Relaxed structures: P63/mmc BN(0001) on Fm-3m Li2O(111)

7 cells of BN(0001) on 4 of Li2O(111), with [41-50] along [10-1]; the film is strained by −2.5% and −2.5% in the plane and −1.5% along its normal. The learned potential PET-MAD placed the film on the substrate, for up to three pairs of terminations. DFT then relaxed up to 6 Å on each side of the interface, with the rest of the substrate held and the rest of the film rigid, and the same atoms of each slab alone.

The interface (42 B, 56 Li, 42 N and 28 O atoms), relaxed in r2SCAN+rVV10:
168
Lattice="6.4555 0 0 -3.2277 5.5906 0 0 0 50.4" pbc="T T F"
Li 0.002 1.861 7.266
Li 3.23 1.861 7.266
Li -1.612 4.657 7.266
Li 1.616 4.657 7.266
O -1.611 2.794 7.893
O 1.616 2.794 7.893
O -3.225 5.589 7.893
O 0.003 5.589 7.893
Li 1.618 0.932 8.552
Li 4.846 0.932 8.552
Li 0.004 3.727 8.552
Li 3.232 3.727 8.552
Li 1.614 2.793 9.863
Li 4.842 2.793 9.863
Li 0 5.588 9.863
Li 3.228 5.588 9.863
O 1.619 0.931 10.521
O 4.846 0.931 10.521
O 0.005 3.726 10.521
O 3.232 3.726 10.521
Li 0.001 1.862 11.167
Li 3.229 1.862 11.167
Li -1.613 4.657 11.167
Li 1.615 4.657 11.167
Li 1.614 0.932 12.473
Li 4.842 0.932 12.473
Li 0 3.727 12.473
Li 3.228 3.727 12.473
O 0 1.864 13.132
O 3.228 1.864 13.132
O -1.614 4.659 13.132
O 1.614 4.659 13.132
Li 0 0 13.79
Li 3.228 0 13.79
Li -1.614 2.795 13.79
Li 1.614 2.795 13.79
Li 0 1.864 15.108
Li 3.228 1.864 15.108
Li -1.614 4.659 15.108
Li 1.614 4.659 15.108
O 0 0 15.767
O 3.228 0 15.767
O -1.614 2.795 15.767
O 1.614 2.795 15.767
Li 1.614 0.932 16.426
Li 4.842 0.932 16.426
Li 0 3.727 16.426
Li 3.228 3.727 16.426
Li 0 0 17.743
Li 3.228 0 17.743
Li -1.614 2.795 17.743
Li 1.614 2.795 17.743
O 1.614 0.932 18.402
O 4.842 0.932 18.402
O 0 3.727 18.402
O 3.228 3.727 18.402
Li 0 1.864 19.061
Li 3.228 1.864 19.061
Li -1.614 4.659 19.061
Li 1.614 4.659 19.061
Li 1.615 0.932 20.369
Li 4.841 0.933 20.369
Li 0 3.727 20.37
Li 3.227 3.727 20.369
O 0 1.865 21.023
O 3.228 1.864 21.025
O -1.613 4.66 21.023
O 1.614 4.658 21.023
Li 0 0 21.674
Li 3.23 0.003 21.679
Li 1.616 2.793 21.68
Li 4.839 2.796 21.68
Li -0.005 1.861 22.986
Li 3.229 1.862 23.004
Li -1.612 4.667 22.989
Li 1.618 4.658 22.988
O 0 0.001 23.639
O 3.227 0.001 23.659
O -1.613 2.795 23.656
O 1.615 2.797 23.656
Li 1.597 0.942 24.274
Li 4.847 0.915 24.276
Li 0 3.725 24.252
Li 3.242 3.738 24.267
N 5.11 0.356 26.842
N 0.968 1.151 26.837
B 3.724 0.617 26.91
B -0.417 1.42 26.877
N 3.269 1.95 26.882
B 1.887 2.222 26.894
B 4.197 3.011 26.906
N 3.729 4.342 26.858
B 2.345 4.614 26.885
B -1.802 5.407 26.897
N -0.876 2.747 26.985
N 1.425 3.552 26.981
B 0.042 3.815 27.021
N -0.423 5.144 27.011
B 5.108 0.361 30.165
N 3.725 0.628 30.165
B 0.958 1.16 30.165
N -0.425 1.426 30.164
B 3.264 1.959 30.163
N 1.88 2.225 30.163
B -0.887 2.757 30.166
N 4.186 3.024 30.164
B 1.419 3.556 30.166
N 0.036 3.822 30.172
B 3.725 4.355 30.165
N 2.341 4.621 30.163
B -0.425 5.153 30.167
N -1.809 5.42 30.165
N 5.104 0.365 33.421
B 3.721 0.631 33.421
N 0.954 1.163 33.421
B -0.429 1.43 33.421
N 3.26 1.962 33.421
B 1.876 2.228 33.421
N -0.89 2.761 33.421
B 4.182 3.027 33.421
N 1.415 3.559 33.421
B 0.032 3.826 33.421
N 3.721 4.358 33.421
B 2.337 4.624 33.421
N -0.429 5.157 33.421
B -1.813 5.423 33.421
B 5.104 0.365 36.608
N 3.721 0.631 36.608
B 0.954 1.163 36.608
N -0.429 1.43 36.608
B 3.26 1.962 36.608
N 1.876 2.228 36.608
B -0.89 2.761 36.608
N 4.182 3.027 36.608
B 1.415 3.559 36.608
N 0.032 3.826 36.608
B 3.721 4.358 36.608
N 2.337 4.624 36.608
B -0.429 5.157 36.608
N -1.813 5.423 36.608
N 5.118 0.351 39.885
B 3.735 0.617 39.885
N 0.968 1.149 39.885
B -0.415 1.416 39.885
N 3.273 1.948 39.885
B 1.89 2.214 39.885
N -0.877 2.747 39.885
B 4.196 3.013 39.885
N 1.429 3.545 39.885
B 0.046 3.812 39.885
N 3.734 4.344 39.885
B 2.352 4.61 39.885
N -0.416 5.143 39.885
B -1.799 5.409 39.885
B 5.102 0.378 43.166
N 3.719 0.644 43.163
B 0.952 1.177 43.166
N -0.431 1.443 43.163
B 3.257 1.975 43.166
N 1.874 2.241 43.163
B -0.893 2.774 43.166
N 4.18 3.04 43.163
B 1.413 3.573 43.166
N 0.03 3.839 43.163
B 3.718 4.371 43.166
N 2.335 4.637 43.163
B -0.432 5.17 43.166
N -1.815 5.436 43.163

The strained slab of P63/mmc BN(0001) alone (42 B and 42 N atoms), relaxed in r2SCAN+rVV10:
84
Lattice="6.4555 0 0 -3.2277 5.5906 0 0 0 30.24" pbc="T T F"
N 5.107 0.42 6.966
B 3.723 0.686 6.969
N 0.957 1.219 6.966
B -0.426 1.485 6.969
N 3.262 2.018 6.966
B 1.879 2.284 6.969
N -0.887 2.816 6.966
B 4.185 3.082 6.969
N 1.418 3.615 6.966
B 0.035 3.881 6.969
N 3.724 4.413 6.966
B 2.34 4.68 6.969
N -0.426 5.212 6.966
B -1.81 5.478 6.969
B 5.095 0.402 10.256
N 3.712 0.668 10.255
B 0.945 1.2 10.256
N -0.438 1.467 10.255
B 3.251 1.999 10.256
N 1.867 2.265 10.255
B -0.899 2.798 10.256
N 4.173 3.064 10.255
B 1.406 3.596 10.256
N 0.023 3.863 10.255
B 3.712 4.395 10.256
N 2.328 4.661 10.256
B -0.439 5.194 10.256
N -1.822 5.46 10.256
N 5.103 0.421 13.529
B 3.719 0.688 13.529
N 0.953 1.22 13.529
B -0.431 1.486 13.529
N 3.258 2.019 13.529
B 1.875 2.285 13.529
N -0.892 2.817 13.529
B 4.18 3.084 13.529
N 1.414 3.616 13.529
B 0.03 3.882 13.529
N 3.719 4.415 13.529
B 2.336 4.681 13.529
N -0.431 5.213 13.529
B -1.814 5.48 13.529
B 5.103 0.421 16.716
N 3.719 0.688 16.716
B 0.953 1.22 16.716
N -0.431 1.486 16.716
B 3.258 2.019 16.716
N 1.875 2.285 16.716
B -0.892 2.817 16.716
N 4.18 3.084 16.716
B 1.414 3.616 16.716
N 0.03 3.882 16.716
B 3.719 4.415 16.716
N 2.336 4.681 16.716
B -0.431 5.213 16.716
N -1.814 5.48 16.716
N 5.116 0.407 19.993
B 3.733 0.674 19.993
N 0.966 1.206 19.993
B -0.417 1.472 19.993
N 3.272 2.005 19.993
B 1.889 2.271 19.993
N -0.878 2.803 19.993
B 4.194 3.07 19.993
N 1.427 3.602 19.993
B 0.044 3.868 19.993
N 3.733 4.401 19.993
B 2.35 4.667 19.993
N -0.417 5.199 19.993
B -1.8 5.466 19.993
B 5.1 0.435 23.274
N 3.717 0.701 23.27
B 0.95 1.233 23.274
N -0.433 1.5 23.27
B 3.256 2.032 23.274
N 1.873 2.298 23.27
B -0.894 2.831 23.274
N 4.178 3.097 23.27
B 1.411 3.629 23.274
N 0.028 3.896 23.27
B 3.717 4.428 23.274
N 2.334 4.694 23.27
B -0.433 5.227 23.274
N -1.816 5.493 23.27
